Relaxed surfaces of Mg6Bi2PN (Fm-3m)

Miller indices refer to the conventional cell with roughly a = 9.4 Å. A slab's termination, or an adsorbate's site, needn't be the most stable one. Unless it was free, the lattice is the bulk crystal's, which may come from another functional.

A (210) slab (10 Bi, 30 Mg, 5 N and 5 P atoms), relaxed in r2SCAN+rVV10 with the first 16 atoms held:
50
Lattice="9.2478 0 0 -4.6239 10.3394 0 0 0 24.7994" pbc="T T F"
Mg 0 5.087 10.496
Mg 4.624 1.903 11.284
Mg 0 2.232 11.448
Bi -2.312 7.238 11.366
Bi 2.312 7.238 11.366
Mg 0 9.388 12.235
N 0 4.136 12.4
Mg 2.128 4.136 12.4
P 4.624 4.136 12.4
Mg 7.12 4.136 12.4
Mg 4.624 9.223 12.564
Bi 2.312 1.034 13.434
Bi 6.936 1.034 13.434
Mg 0 6.039 13.351
Mg 4.624 6.368 13.516
Mg 0 3.184 14.303
Bi 2.218 9.473 7.123
Mg 4.526 4.203 7.989
Mg 2.376 6.321 8.05
Mg -0.505 1.207 8.119
P -0.102 6.182 8.207
N 4.541 6.189 8.446
Mg 4.865 0.95 8.495
Mg -2.545 6.126 8.526
Bi 2.238 2.69 8.758
Mg 4.254 8.243 8.852
Bi 6.902 3.105 9.323
Mg 0.271 8.364 9.324
P -4.516 10.276 10.279
N 0.028 10.26 10.34
Mg 2.564 0.043 10.435
Mg 2.195 10.308 10.367
Mg 4.569 5.709 10.472
Mg 4.679 2.563 14.327
Mg -2.564 8.229 14.364
Mg 2.429 8.302 14.432
P -0.108 8.335 14.52
N 4.596 8.351 14.459
Bi 2.346 5.167 15.476
Mg 4.353 10.247 15.476
Mg 4.994 0.028 15.947
Bi -2.238 5.581 16.041
Mg 2.545 2.146 16.274
Mg 4.382 7.322 16.305
N 4.707 2.082 16.353
P 0.102 2.089 16.593
Mg 6.872 1.951 16.749
Mg 0.505 7.065 16.681
Mg 4.722 4.069 16.811
Bi 2.406 9.138 17.677

A (210) slab (16 Bi, 48 Mg, 8 N and 8 P atoms), relaxed in r2SCAN+rVV10 with the first 26 atoms held:
80
Lattice="9.2478 0 0 -4.6239 10.3394 0 0 0 31.003" pbc="T T F"
Mg 4.624 9.223 12.564
Bi 2.312 1.034 13.434
Bi 6.936 1.034 13.434
Mg 0 6.039 13.351
Mg 4.624 6.368 13.516
Mg 0 3.184 14.303
Mg -2.496 8.271 14.468
P 0 8.271 14.468
Mg 2.496 8.271 14.468
N 4.624 8.271 14.468
Mg 4.624 3.02 14.632
Mg 4.624 10.175 15.419
Bi -2.312 5.17 15.501
Bi 2.312 5.17 15.501
Mg 4.624 0.164 15.584
Mg 4.624 7.32 16.371
P 0 2.068 16.535
Mg 2.496 2.068 16.535
N 4.624 2.068 16.535
Mg 6.752 2.068 16.535
Mg 0 7.155 16.7
Mg 4.624 3.971 17.487
Bi -2.312 9.305 17.569
Bi 2.312 9.305 17.569
Mg 0 4.3 17.652
Mg 4.624 1.116 18.439
Bi 2.253 9.481 7.137
Mg 4.516 4.249 8.017
Mg -0.422 1.226 8.101
P -0.113 6.262 8.116
Mg 2.377 6.439 8.119
Mg 4.872 0.971 8.454
N 4.556 6.233 8.487
Bi 2.265 2.665 8.631
Mg -2.529 6.128 8.603
Mg 4.37 8.294 8.758
Bi 6.936 3.125 9.253
Mg 0.141 8.37 9.38
Mg 2.237 10.15 10.246
P -4.467 10.26 10.278
N 0.067 10.3 10.339
Mg 0.035 5.133 10.361
Mg 2.613 0.254 10.459
Mg 4.519 5.838 10.521
Mg 4.93 1.92 11.231
Bi -2.265 7.293 11.446
Mg -0.094 2.145 11.467
Bi 2.22 7.239 11.477
Mg 0.038 9.409 12.248
N 0.019 4.096 12.295
Mg 7.123 4.248 12.277
Mg 2.116 4.067 12.437
P 4.594 4.125 12.366
P 4.653 6.214 18.637
Mg -2.116 6.272 18.566
Mg 2.124 6.092 18.726
N -0.019 6.243 18.708
Mg -0.038 0.93 18.755
Bi 7.028 3.1 19.526
Mg 0.094 8.195 19.536
Bi 2.265 3.046 19.557
Mg 4.317 8.419 19.772
Mg 4.729 4.502 20.482
Mg -2.613 10.085 20.544
Mg -0.035 5.207 20.642
N 9.181 0.039 20.664
P 4.467 0.08 20.725
Mg 7.011 0.189 20.757
Mg -0.141 1.97 21.623
Bi 2.312 7.215 21.75
Mg 4.878 2.046 22.245
Mg 2.529 4.211 22.4
Bi -2.265 7.674 22.371
N 4.692 4.107 22.516
Mg 4.376 9.368 22.549
Mg 6.871 3.9 22.884
P 0.113 4.078 22.887
Mg 0.422 9.114 22.902
Mg 4.732 6.09 22.986
Bi 6.995 0.858 23.866
